Relaxed point defects in SbN9 (P-1)

Each is one defect in a periodic cell, named by the atoms that it adds and removes. Nearby atoms may have rearranged, and its site needn't be the most stable one. Unless it was free, the lattice is the bulk crystal's, which may come from another functional.

One interstitial Sb atom (N72Sb9, charge +4, atomic moments summing to 0.8 μB), loosely relaxed in r2SCAN+rVV10:
81
Lattice="4.5097 6.3147 -6.339 3.0279 -7.3066 -6.3977 -8.565 6.342 -6.2324" pbc="T T T"
N 0.657 3.356 -16.399
N -2.556 3.582 -16.016
N -0.467 7.021 -14.969
N 2.207 1.176 -14.679
N -0.748 5.956 -14.655
Sb -0.151 2.765 -13.914
N -4.016 5.252 -13.862
N 1.746 1.742 -13.686
N -3.349 4.458 -13.373
N -2.63 3.595 -12.875
N -1.116 1.26 -12.586
N 5.395 1.282 -12.467
N -0.471 8.284 -12.416
N -0.465 0.44 -12.049
N 6.11 0.415 -11.972
N 0.258 7.374 -12.015
N 1.018 3.132 -11.658
N -5.498 3.292 -11.704
Sb -2.822 8.846 -11.664
N -4.701 10.083 -11.669
N 0.921 6.536 -11.609
N 0.152 -0.386 -11.463
N 6.775 -0.384 -11.487
Sb 2.916 2.106 -11.433
Sb -3.599 2.318 -11.45
N -5.433 6.516 -11.351
N 3.521 -1.076 -10.687
N 0.559 3.698 -10.664
N -6.004 3.761 -10.693
N -2.321 5.935 -10.695
N -2.827 -0.9 -10.604
N -5.169 10.502 -10.608
N 3.24 -2.14 -10.37
N -3.349 -1.936 -10.34
N 3.799 4.743 -10.331
N -2.762 4.942 -10.33
N 2.944 -3.265 -9.976
N 3.424 3.642 -9.952
N -3.209 3.872 -9.935
N -6.46 4.205 -9.742
N 0.12 4.217 -9.745
N -0.551 -2.91 -9.561
Sb -0.871 -0.719 -9.506
N -1.192 1.469 -9.452
N 5.329 1.29 -9.333
N -0.379 7.963 -9.199
N -4.68 1.832 -9.022
N -3.685 8.538 -8.999
N 2.114 1.514 -8.947
N 1.608 0.493 -8.667
N 2.507 7.243 -8.616
N -4.063 7.439 -8.621
N 1.083 -0.542 -8.403
N -1.669 1.842 -8.423
N 4.259 -5.201 -8.315
N 4.916 1.677 -8.342
N 2.071 6.248 -8.251
N -4.443 6.406 -8.293
N -1.899 -1.06 -7.552
Sb -4.288 3.377 -7.591
Sb 1.861 -3.762 -7.547
N -2.142 2.232 -7.429
N 3.759 -4.736 -7.3
N 4.449 2.097 -7.281
Sb 2.568 3.335 -7.287
N -1.164 5.649 -7.329
N -7.177 4.89 -7.097
N -1.281 -1.883 -6.963
N -0.502 4.811 -6.923
N -6.431 4.005 -6.668
N 0.226 3.9 -6.52
N -0.63 -2.701 -6.424
N 1.672 1.857 -5.945
N 2.421 0.975 -5.513
N -2.61 3.637 -5.178
Sb -0.471 2.488 -5.01
N -0.335 -0.538 -4.32
N -3.092 4.025 -4.188
N 1.679 1.665 -2.874
N -1.559 2 -2.671
N 0.678 -0.647 -1.255

One interstitial Sb atom (N72Sb9, charge -2, atomic moments summing to 0.7 μB), loosely relaxed in r2SCAN+rVV10:
81
Lattice="4.5097 6.3147 -6.339 3.0279 -7.3066 -6.3977 -8.565 6.342 -6.2324" pbc="T T T"
N -1.358 6.064 -17.592
N 0.681 3.303 -16.288
N -2.646 3.657 -15.951
N -0.401 6.973 -14.938
N -0.766 5.952 -14.561
N 1.738 1.531 -13.822
Sb -0.046 2.697 -13.793
N -3.947 4.995 -13.678
N -3.218 4.254 -13.181
N -2.448 3.454 -12.678
N -0.423 8.229 -12.491
N -0.937 1.232 -12.442
N 5.684 1.191 -12.419
N -0.244 0.24 -12.322
N 0.392 -0.702 -12.13
N 0.294 7.342 -12.059
N 6.473 0.435 -11.889
N 1.196 3.074 -11.676
N -5.299 3.131 -11.585
N 0.969 6.514 -11.629
Sb -2.931 9.03 -11.632
N -4.708 10.213 -11.574
Sb -3.336 2.076 -11.11
Sb 3.203 1.955 -10.897
N -2.52 5.886 -10.779
N 0.63 3.551 -10.711
N 3.472 -0.962 -10.629
N -2.887 -0.943 -10.586
N -5.85 3.642 -10.628
N -5.188 10.586 -10.521
N -3.363 -1.961 -10.271
N 3.069 -1.997 -10.302
N -2.8 4.873 -10.323
N 2.668 -3.094 -9.985
N 3.535 3.819 -9.881
N -3.064 3.792 -9.824
N 0.163 3.973 -9.742
N -6.34 4.121 -9.702
N -0.772 -3.303 -9.471
N -0.641 7.815 -9.455
Sb -0.549 -0.471 -9.366
N 5.088 1.428 -9.408
N -1.69 1.309 -9.211
N 1.367 0.739 -9.044
N 2.228 1.737 -9.041
N -4.55 1.75 -9.007
N -3.839 8.572 -8.951
N 2.357 7.351 -8.552
N -4.223 7.471 -8.614
N 4.273 -5.183 -8.51
N -0.985 8.315 -8.48
N 5.121 1.722 -8.252
N -4.613 6.424 -8.323
N 1.865 6.359 -8.239
N 0.914 0.203 -7.979
N -1.429 1.625 -8.002
N -1.442 5.5 -7.868
N -1.844 -1.28 -7.663
Sb -3.996 3.335 -7.552
Sb 2.559 3.261 -7.562
Sb 2.013 -3.737 -7.526
N 3.881 -4.733 -7.445
N 4.507 2.306 -7.294
N -2.099 2.414 -7.238
N -0.744 4.887 -7.194
N -1.151 -2.015 -7.029
N -7.272 5.011 -7.022
N -0.445 -2.746 -6.45
N -6.5 4.248 -6.468
N 0.018 4.235 -6.503
N 1.68 2.068 -5.983
N 2.283 1.054 -5.682
N 2.838 0.097 -5.372
Sb -0.896 2.673 -5.38
N -2.828 3.697 -5.2
N -0.339 -0.41 -4.453
N -3.324 3.837 -4.111
N -0.653 -1.433 -4.036
N 1.638 1.685 -3.094
N -1.644 2.074 -2.595
N 0.578 -0.612 -1.331

One interstitial N atom (N73Sb8, charge +1), loosely relaxed in r2SCAN+rVV10:
81
Lattice="4.5097 6.3147 -6.339 3.0279 -7.3066 -6.3977 -8.565 6.342 -6.2324" pbc="T T T"
N -1.69 5.93 -17.738
N 1.084 4.103 -16.781
N 0.741 2.985 -16.405
N -2.592 3.424 -16.081
N -0.569 6.956 -14.929
N -1.042 5.929 -14.721
N 2.132 1.314 -14.525
Sb -0.414 2.582 -14.164
N 1.507 1.823 -13.604
N -3.548 4.358 -13.38
N -2.751 3.607 -12.843
N 5.488 1.309 -12.371
N -1.137 1.458 -12.439
N 0.284 4.34 -12.287
N -0.34 5.258 -12.209
N -0.282 8.291 -12.201
N -0.402 0.593 -11.967
N 6.19 0.408 -11.912
N -4.68 9.882 -11.685
N -5.43 3.208 -11.623
N 0.572 7.647 -11.619
N 0.276 -0.202 -11.498
Sb -2.731 8.812 -11.547
Sb 3.514 1.902 -11.431
Sb -3.522 2.175 -11.442
N -5.407 6.395 -11.321
N 1.403 7.049 -11.098
N -3.087 -1.17 -10.779
N 3.592 -1.137 -10.753
N -5.168 10.317 -10.656
N -5.962 3.636 -10.612
N -2.315 5.853 -10.37
N 3.209 -2.14 -10.347
N 3.501 3.573 -10.093
N -2.695 4.793 -10.147
N 2.83 -3.221 -9.924
N -3.073 3.667 -9.859
N -0.556 -2.674 -9.745
N -6.477 4.042 -9.672
N 5.085 1.153 -9.575
N 0.541 4.436 -9.637
N -0.139 3.594 -9.381
N -1.391 0.902 -9.195
N -3.764 8.23 -9.061
N 1.958 1.539 -8.999
N -0.283 8.136 -8.966
N -4.6 1.719 -8.906
N 1.584 0.443 -8.615
N -4.179 7.193 -8.567
N 4.777 1.514 -8.518
N 2.488 7.356 -8.478
N 4.235 -5.263 -8.334
N 1.21 -0.592 -8.28
N -1.734 1.482 -8.27
N -4.587 6.212 -8.136
N 2.14 6.342 -8.072
N 4.287 -1.279 -7.686
Sb 1.932 -3.6 -7.606
Sb 2.485 3.021 -7.457
Sb -3.955 3.223 -7.481
N -1.921 -1.293 -7.356
N 4.426 1.895 -7.437
N 3.757 -4.776 -7.317
N -2.092 2.111 -7.281
N -0.999 5.748 -7.261
N -7.227 4.756 -7.054
N -1.227 -2.122 -6.976
N -0.401 4.856 -6.86
N -0.454 -3.003 -6.624
N -6.475 3.884 -6.636
N 0.24 3.891 -6.456
N 1.687 1.654 -6.03
N 2.456 0.825 -5.564
N -2.525 3.813 -5.303
Sb -0.791 2.558 -5.053
N -0.239 -0.606 -4.435
N -3.06 4.227 -4.282
N -0.612 -1.645 -4.125
N 1.65 1.587 -2.889
N -1.667 2.122 -2.588
N 0.661 -0.765 -1.246

One interstitial N atom (N73Sb8, charge +3), loosely relaxed in r2SCAN+rVV10:
81
Lattice="4.5097 6.3147 -6.339 3.0279 -7.3066 -6.3977 -8.565 6.342 -6.2324" pbc="T T T"
N 0.682 3.177 -16.261
N -2.6 3.932 -16.216
N -0.619 5.835 -14.682
N 2.073 1.238 -14.636
Sb -0.327 2.734 -13.871
N 1.542 1.657 -13.613
N -3.683 4.13 -13.437
N -2.898 3.265 -13.056
N -4.451 0.263 -12.52
N -0.345 8.094 -12.413
N -1.211 1.394 -12.319
N 5.419 0.597 -12.13
N 6.509 0.322 -11.981
N 0.434 7.297 -11.895
N -0.446 0.565 -11.835
N -4.714 10.043 -11.652
N -5.398 -0.074 -11.615
N -5.372 2.935 -11.551
N 1.026 3.304 -11.627
Sb 2.816 2.196 -11.469
N 0.293 -0.189 -11.389
N 1.13 6.554 -11.372
Sb -2.847 8.956 -11.36
Sb -3.363 2.143 -11.286
N -2.285 5.818 -10.859
N 3.432 -0.906 -10.711
N -5.179 10.66 -10.701
N -0.064 -3.005 -10.625
N -2.808 -1.098 -10.576
N 0.593 3.784 -10.584
N -5.837 3.433 -10.541
N -2.573 4.788 -10.45
N -3.307 -2.086 -10.276
N 3.034 -1.902 -10.317
N 2.645 -3.013 -9.952
N -2.862 3.701 -9.954
N 3.485 3.68 -9.973
N -6.281 3.902 -9.589
N 0.169 4.242 -9.625
N -0.276 -2.607 -9.53
N 5.434 1.032 -9.189
N -1.11 1.288 -9.199
N -0.455 8.154 -9.192
N 2.012 1.67 -9.051
N -4.252 1.612 -9.043
N -3.881 8.502 -8.93
N -4.696 0.52 -8.688
N 1.627 0.593 -8.648
N 2.307 7.496 -8.574
N -4.218 7.398 -8.517
N 1.217 -0.417 -8.273
N 4.911 1.523 -8.296
Sb 1.37 -3.165 -8.17
N -1.53 1.731 -8.232
N -4.568 6.365 -8.159
N 1.984 6.458 -8.203
N 4.171 -1.41 -7.611
Sb 2.649 3.241 -7.61
N -2.131 -1.121 -7.498
Sb -4.072 3.159 -7.466
N -1.377 5.773 -7.504
N 3.553 -5.447 -7.359
N 4.387 2.033 -7.309
N -2.017 2.208 -7.211
N -1.442 -1.935 -7.078
N -7.181 4.667 -7.101
N -0.69 4.999 -7.018
N -0.699 -2.815 -6.641
N -6.399 3.941 -6.508
N 0.103 4.187 -6.544
N 1.456 1.945 -6.136
N 2.077 0.999 -5.636
Sb -0.644 2.628 -5.396
N -2.816 3.905 -5.295
N 2.686 0.146 -5.181
N -0.298 -0.496 -4.358
N -0.658 -1.53 -4.019
N 1.745 2.104 -2.989
N -1.84 2.245 -2.705
N 1.291 1.918 -1.965
N 0.631 -1.021 -1.436

One interstitial N atom (N73Sb8, charge -1), loosely relaxed in r2SCAN+rVV10:
81
Lattice="4.5097 6.3147 -6.339 3.0279 -7.3066 -6.3977 -8.565 6.342 -6.2324" pbc="T T T"
N -1.637 6.025 -17.557
N -2.045 3.221 -16.727
N 0.902 3.037 -16.393
N -2.509 3.608 -15.742
N 2.155 1.09 -14.725
N -0.437 5.892 -14.597
Sb -0.201 2.635 -13.939
N 1.634 1.524 -13.711
N -3.249 5.759 -13.417
N -2.948 4.71 -13.067
N -2.531 3.608 -12.74
N 5.482 1.13 -12.518
N -1.188 1.321 -12.532
N -0.438 8.174 -12.363
N -0.584 0.339 -12.118
N 6.25 0.387 -11.927
N 1.081 3.295 -11.916
N 0.344 7.343 -11.931
N -5.509 3.349 -11.764
N -0.055 -0.584 -11.693
Sb 2.889 2.157 -11.494
N 1.077 6.569 -11.505
Sb -2.914 8.908 -11.481
Sb -3.604 2.296 -11.448
N -4.645 10.159 -11.401
N 3.553 -1.182 -10.986
N -3.069 -1.113 -10.859
N 0.514 3.763 -10.933
N -6.045 3.811 -10.762
N 3.22 -2.219 -10.613
N -3.338 -2.163 -10.474
N -2.305 5.904 -10.516
N 3.69 4.801 -10.347
N 2.881 -3.313 -10.19
N -2.785 4.902 -10.226
N 3.199 3.747 -9.98
N 0.004 4.185 -9.998
N -3.272 3.835 -9.891
N 1.345 1.467 -9.789
N -6.551 4.248 -9.834
N -0.455 -2.797 -9.637
N -1.633 1.224 -9.511
N 5.034 1.429 -9.406
N -0.359 7.983 -9.265
N -3.721 8.361 -9.056
N -4.815 1.831 -8.98
N 1.036 1.857 -8.735
N 2.337 7.23 -8.725
N -4.169 7.305 -8.653
N -4.883 0.673 -8.597
N -1.951 1.664 -8.5
N 4.603 1.863 -8.427
N 1.811 6.253 -8.423
N 4.262 -5.2 -8.323
N -4.617 6.313 -8.278
N 2.681 -0.345 -8.119
Sb 1.79 -3.815 -7.574
N 1.798 -0.831 -7.648
N -1.533 5.598 -7.61
Sb 2.298 3.574 -7.454
N -1.49 -0.893 -7.415
N -2.291 2.125 -7.425
N 4.161 2.311 -7.389
Sb -4.152 3.275 -7.448
N 3.772 -4.715 -7.313
N -0.825 4.804 -7.181
N -7.286 4.835 -7.058
N -0.975 -1.826 -6.983
N -0.063 3.958 -6.742
N -6.558 3.954 -6.625
N -0.422 -2.816 -6.531
N 1.595 2.101 -5.938
N 2.36 1.253 -5.522
Sb -0.782 2.519 -5.287
N -2.693 3.658 -5.301
N 3.095 0.458 -5.13
N -0.341 -0.518 -4.334
N -3.098 4.091 -4.239
N 1.673 1.653 -2.879
N -1.647 1.96 -2.73
N 0.586 -0.692 -1.245

One interstitial N atom (N73Sb8, charge -3), loosely relaxed in r2SCAN+rVV10:
81
Lattice="4.5097 6.3147 -6.339 3.0279 -7.3066 -6.3977 -8.565 6.342 -6.2324" pbc="T T T"
N 0.86 3.223 -16.414
N -2.556 3.546 -16.072
N -0.651 6.946 -15.218
N -0.832 5.943 -14.671
N 2.086 1.151 -14.589
N -3.893 5.103 -13.824
Sb -0.402 2.71 -13.739
N 1.624 1.578 -13.549
N -3.191 4.279 -13.429
N -2.502 3.388 -12.973
N 5.249 1.274 -12.526
N -1.093 1.296 -12.279
N -0.446 8.299 -12.349
N 5.958 0.396 -12.066
N 0.205 7.402 -11.851
N -0.314 0.478 -11.819
N -4.654 10.061 -11.7
N 6.633 -0.422 -11.625
N 0.991 3.23 -11.599
Sb -2.542 9.002 -11.594
Sb 2.904 2.151 -11.499
N 0.913 6.589 -11.438
N 0.384 -0.3 -11.344
N -5.32 6.522 -11.337
Sb -3.582 2.063 -11.054
N -2.296 5.892 -10.956
N -3.065 -0.891 -10.717
N 3.455 -0.928 -10.673
N -5.142 10.467 -10.665
N 0.519 3.666 -10.563
N -2.939 4.985 -10.641
N -3.36 -1.967 -10.423
N 3.677 4.827 -10.426
N -3.647 4.084 -10.263
N 3.155 -1.953 -10.227
N 3.392 3.725 -10
N 2.869 -3.047 -9.804
N -0.56 -2.708 -9.69
N 0.055 4.088 -9.602
N 5.201 1.188 -9.492
N -5.035 1.721 -9.39
N -2.322 2.057 -9.281
N -0.535 8.055 -9.19
N -1.275 1.282 -9.025
N 2.036 1.65 -8.988
N -3.855 8.497 -8.851
N 1.766 0.532 -8.587
N 2.305 7.286 -8.638
N 4.077 -5.247 -8.456
N 4.876 1.633 -8.489
N -4.173 7.388 -8.458
N 1.929 6.261 -8.256
N 1.494 -0.52 -8.215
N -4.489 6.333 -8.12
N -0.86 1.33 -7.801
Sb -3.16 3.154 -7.742
Sb 1.782 -3.653 -7.573
N -2.321 -1.283 -7.612
Sb 2.619 3.19 -7.464
N 3.547 -4.832 -7.447
N 4.52 2.103 -7.42
N -1.156 5.619 -7.342
N -1.584 -1.991 -7.089
N -7.285 4.89 -7.104
N -1.573 2.115 -6.97
N -0.399 4.903 -6.849
N -0.787 -2.752 -6.562
N -6.439 4.154 -6.633
N 0.36 4.103 -6.339
N 1.796 1.787 -6.064
N 2.859 -3.119 -5.608
N 2.553 0.96 -5.586
N -2.444 3.744 -5.171
Sb -0.654 2.552 -5.088
N 2.284 -2.61 -4.665
N -0.532 -0.453 -4.488
N -3.012 4.171 -4.191
N 1.819 -2.149 -3.72
N 1.597 1.642 -2.979
N -1.835 2.049 -2.704
N 0.515 -0.749 -1.366

One interstitial N atom (N73Sb8, charge +2, atomic moments summing to 0.7 μB), loosely relaxed in r2SCAN+rVV10:
81
Lattice="4.5097 6.3147 -6.339 3.0279 -7.3066 -6.3977 -8.565 6.342 -6.2324" pbc="T T T"
N 0.716 3.167 -16.315
N -2.546 3.942 -16.227
N -0.29 6.879 -14.831
N 2.12 1.246 -14.65
N -0.69 5.859 -14.499
Sb -0.326 2.691 -13.852
N 1.604 1.68 -13.63
N -3.569 4.092 -13.38
N -2.788 3.245 -12.963
N -4.534 0.248 -12.617
N -1.074 1.284 -12.392
N -0.331 8.199 -12.286
N 5.356 0.695 -12.217
N 6.431 0.345 -12.058
N -0.275 0.516 -11.881
N 0.433 7.358 -11.827
N -5.499 -0.061 -11.697
N -4.722 10.006 -11.662
N -5.33 2.932 -11.564
N 1.025 3.306 -11.648
Sb 2.81 2.196 -11.486
N 0.466 -0.197 -11.371
N 1.128 6.575 -11.36
Sb -2.826 8.933 -11.358
Sb -3.351 2.104 -11.186
N -2.374 5.866 -10.769
N -5.16 10.65 -10.715
N -0.004 -2.968 -10.594
N -2.788 -1.099 -10.618
N 3.473 -0.923 -10.646
N -5.841 3.438 -10.583
N 0.574 3.775 -10.608
N -3.281 -2.095 -10.334
N 3.068 -1.919 -10.259
N -2.678 4.849 -10.331
N 3.469 3.676 -9.987
N 2.669 -3.029 -9.904
N -2.975 3.769 -9.843
N -6.329 3.914 -9.654
N 0.131 4.225 -9.653
N -0.237 -2.585 -9.497
N 5.403 1.024 -9.23
N -1.108 1.317 -9.177
N -0.431 8.144 -9.211
N 1.991 1.663 -9.064
N -3.837 8.492 -8.971
N -4.39 1.655 -8.876
N 1.641 0.58 -8.646
N -4.216 7.393 -8.584
N 2.298 7.471 -8.623
N 4.88 1.501 -8.332
N 2.011 6.417 -8.27
N 1.269 -0.434 -8.247
N -1.534 1.754 -8.209
N -4.599 6.369 -8.235
Sb 1.395 -3.226 -8.129
N 4.263 -1.473 -7.569
Sb 2.651 3.231 -7.615
N 3.478 -5.441 -7.465
N -2.098 -1.111 -7.495
N -1.348 5.785 -7.498
Sb -4.12 3.245 -7.44
N 4.36 1.995 -7.335
N -2.024 2.229 -7.188
N -1.42 -1.932 -7.07
N -7.23 4.632 -7.149
N -0.667 5.009 -7.006
N -0.685 -2.816 -6.631
N -6.43 3.924 -6.56
N 0.115 4.193 -6.523
N 1.447 1.928 -6.165
N 2.078 0.995 -5.655
Sb -0.661 2.618 -5.382
N -2.739 3.955 -5.263
N 2.695 0.154 -5.188
N -0.306 -0.511 -4.39
N -0.67 -1.54 -4.04
N 1.707 2.097 -3.068
N -1.906 2.242 -2.743
N 1.209 1.914 -2.058
N 0.559 -1.075 -1.474

One interstitial N atom (N73Sb8, charge -2, atomic moments summing to 0.7 μB), loosely relaxed in r2SCAN+rVV10:
81
Lattice="4.5097 6.3147 -6.339 3.0279 -7.3066 -6.3977 -8.565 6.342 -6.2324" pbc="T T T"
N 0.82 3.234 -16.375
N -2.558 3.576 -16.049
N -0.624 6.992 -15.124
N -0.872 5.947 -14.706
N 2.09 1.155 -14.636
Sb -0.355 2.669 -13.768
N -3.942 5.113 -13.817
N 1.609 1.578 -13.597
N -3.271 4.276 -13.398
N -2.585 3.375 -12.948
N 5.273 1.3 -12.502
N -1.13 1.279 -12.323
N 5.986 0.428 -12.034
N 0.411 7.266 -11.961
N -0.357 0.461 -11.843
N 6.664 -0.382 -11.582
N 0.981 3.2 -11.63
Sb -2.661 9.069 -11.552
N -4.61 10.064 -11.644
Sb 2.907 2.15 -11.502
N 0.345 -0.307 -11.361
N 0.992 6.442 -11.404
N -5.286 6.549 -11.349
Sb -3.586 2.122 -11.196
N -2.238 5.917 -10.962
N -3.082 -0.893 -10.704
N 3.453 -0.929 -10.68
N 0.478 3.626 -10.604
N -2.854 4.998 -10.633
N -5.105 10.482 -10.611
N -3.387 -1.958 -10.395
N 3.691 4.812 -10.413
N 3.144 -1.955 -10.247
N -3.525 4.072 -10.246
N 3.378 3.712 -9.994
N 2.847 -3.05 -9.827
N -0.578 -2.7 -9.679
N -0.013 4.038 -9.652
N 5.241 1.244 -9.456
N -2.346 1.965 -9.308
N -4.909 1.809 -9.178
N -0.496 8.062 -9.22
N -1.294 1.302 -9.052
N 2.006 1.659 -8.99
N -3.813 8.487 -8.916
N 1.711 0.547 -8.582
N 2.306 7.313 -8.614
N 4.889 1.677 -8.456
N -4.155 7.38 -8.527
N 4.093 -5.231 -8.448
N 1.925 6.286 -8.25
N 1.415 -0.498 -8.215
N -4.495 6.336 -8.184
N -0.888 1.404 -7.746
Sb -3.422 3.001 -7.712
Sb 1.792 -3.65 -7.57
N -2.3 -1.24 -7.596
Sb 2.56 3.183 -7.504
N 3.568 -4.814 -7.436
N 4.494 2.141 -7.398
N -1.206 5.627 -7.386
N -1.579 -1.971 -7.082
N -7.248 4.907 -7.092
N -1.684 2.024 -6.935
N -0.484 4.874 -6.903
N -0.795 -2.755 -6.57
N -6.417 4.155 -6.607
N 0.272 4.057 -6.403
N -4.698 1.837 -6.207
N 1.804 1.807 -6.047
N 2.923 -3.126 -5.561
N 2.574 0.983 -5.586
N -2.49 3.744 -5.176
Sb -0.683 2.577 -5.061
N 2.361 -2.6 -4.616
N -0.497 -0.473 -4.467
N -3.042 4.178 -4.188
N 1.879 -2.12 -3.691
N 1.603 1.658 -2.976
N -1.829 2.08 -2.674
N 0.552 -0.731 -1.349

Sb in place of one N atom (N71Sb9, charge +2), loosely relaxed in r2SCAN+rVV10:
80
Lattice="4.5097 6.3147 -6.339 3.0279 -7.3066 -6.3977 -8.565 6.342 -6.2324" pbc="T T T"
N 1.018 4.301 -16.658
N 0.675 3.184 -16.29
N -2.63 3.601 -16.02
N -0.583 7.028 -14.842
N 2.022 1.046 -14.605
N -0.78 5.955 -14.488
Sb -0.331 2.636 -13.798
N -3.877 5.324 -13.79
N 1.467 1.402 -13.572
N 3.547 3.184 -13.373
N -3.307 4.456 -13.309
N -2.659 3.525 -12.839
N 5.386 1.299 -12.437
N -1.226 1.339 -12.313
N -0.409 8.27 -12.3
N 6.13 0.46 -11.939
N 0.403 7.458 -11.878
N -0.455 0.616 -11.703
N 1.055 3.181 -11.663
N -5.514 3.309 -11.621
N -4.743 10.027 -11.626
Sb 2.803 1.943 -11.496
N 6.8 -0.329 -11.447
Sb -3.583 2.271 -11.363
N 1.156 6.704 -11.449
Sb -2.789 8.957 -11.365
N -5.212 6.55 -11.29
N 0.28 -0.044 -11.113
N 3.635 -0.98 -10.84
N -3.152 -0.96 -10.617
N 0.567 3.616 -10.624
N -5.98 3.81 -10.61
N -2.203 5.881 -10.62
N -5.236 10.489 -10.598
N 3.23 -1.953 -10.383
N 3.61 3.752 -10.414
N -2.714 4.907 -10.291
N -0.718 -2.69 -9.968
N 2.821 -2.976 -9.859
N -3.239 3.868 -9.918
N 0.086 4.024 -9.669
N -6.397 4.281 -9.653
N 5.304 1.332 -9.418
N 2.192 1.685 -9.184
N -0.475 8.014 -9.164
N -1.785 1.673 -8.888
N -4.903 1.849 -8.921
N -3.897 8.473 -8.93
N 2.069 0.533 -8.803
N -4.231 7.376 -8.507
N 1.862 -0.515 -8.371
N 4.915 1.742 -8.422
N 4.142 -5.152 -8.309
N 2.075 6.387 -8.349
N -4.576 6.353 -8.118
N -2.313 1.937 -7.87
N -1.942 -1.054 -7.585
Sb -4.32 3.354 -7.509
Sb 1.814 -3.617 -7.399
N 4.499 2.167 -7.354
Sb 2.614 3.211 -7.355
N -1.136 5.557 -7.359
N -7.879 5.655 -7.426
N 3.671 -4.692 -7.28
N -1.457 -2.096 -7.295
Sb -0.584 0.634 -7.146
N -7.165 4.875 -6.99
N -0.505 4.698 -6.939
N 0.162 3.759 -6.504
N -6.414 4.017 -6.528
N 1.813 1.651 -6.141
N 2.625 0.906 -5.596
N 0.128 -0.808 -5.275
N -2.505 3.608 -5.323
N -0.407 -1.675 -4.701
Sb -0.692 2.673 -4.738
N -3.13 4.123 -4.399
N 1.56 1.711 -2.871
N -1.742 2.257 -2.626
N -2.09 1.123 -2.304

Sb in place of one N atom (N71Sb9, charge +4), loosely relaxed in r2SCAN+rVV10:
80
Lattice="4.5097 6.3147 -6.339 3.0279 -7.3066 -6.3977 -8.565 6.342 -6.2324" pbc="T T T"
N 0.874 4.313 -16.696
N 0.494 3.204 -16.329
N -2.771 3.608 -16.08
N -0.434 6.95 -14.774
N -0.747 5.909 -14.41
Sb -0.488 2.725 -13.956
N 1.385 1.418 -13.794
N -4.088 5.26 -13.718
N 3.588 2.99 -13.413
N -3.444 4.388 -13.349
N -2.749 3.445 -12.975
N -1.27 1.303 -12.459
N 5.288 1.156 -12.432
N -0.375 8.365 -12.302
N 6.049 0.335 -11.927
N -0.441 0.595 -11.94
Sb 2.547 1.569 -11.949
N 1.067 3.092 -11.815
N -4.878 9.963 -11.651
N -5.565 3.181 -11.485
N 6.744 -0.435 -11.441
N 0.395 -0.031 -11.437
Sb -3.576 2.186 -11.427
Sb -2.863 8.919 -11.371
N -5.236 6.481 -11.219
N 0.757 3.656 -10.766
N -2.205 5.844 -10.764
N -3.267 -0.962 -10.662
N -5.39 10.466 -10.644
N 3.613 -0.803 -10.363
N -5.899 3.675 -10.44
N -2.676 4.851 -10.428
N 3.657 3.725 -10.262
N -0.875 -2.561 -10.075
N 3.15 -1.793 -10.024
N -3.162 3.802 -10.031
N 0.422 4.216 -9.825
N 2.687 -2.847 -9.604
N -1.192 1.705 -9.441
N -6.178 4.141 -9.419
N -0.548 7.98 -9.365
N 5.417 1.33 -9.286
N 2 1.382 -9.172
N -4.017 8.507 -9.039
N -4.603 1.733 -8.863
N 1.448 0.482 -8.682
N 2.23 6.396 -8.558
N -4.329 7.414 -8.584
N -1.569 2.036 -8.444
N -1.068 8.336 -8.416
N 4.01 -5.175 -8.291
N 4.916 1.702 -8.329
N -4.644 6.398 -8.159
N 0.876 -0.426 -8.14
Sb -4.522 3.463 -7.602
N -1.862 -1.186 -7.41
Sb 1.689 -3.636 -7.285
N 4.422 2.093 -7.274
N 3.564 -4.76 -7.236
N -1.409 -2.256 -7.247
Sb 2.554 3.177 -7.234
N -7.243 4.844 -7.037
N -0.288 6.138 -6.916
N -6.478 3.997 -6.561
Sb -0.345 0.345 -6.504
N 0.098 5.126 -6.544
N 1.718 1.481 -6.109
N 0.514 4.041 -6.142
N -3.964 1.342 -5.609
N 2.566 0.782 -5.537
N -2.432 3.956 -5.368
N 0.403 -1.03 -5.18
N -3.092 0.685 -5.231
Sb -0.775 2.96 -4.589
N -0.297 -1.798 -4.546
N -3.18 4.355 -4.473
N 1.397 1.733 -2.89
N -1.855 2.382 -2.64
N -2.067 1.184 -2.419
N 0.586 -0.739 -1.233
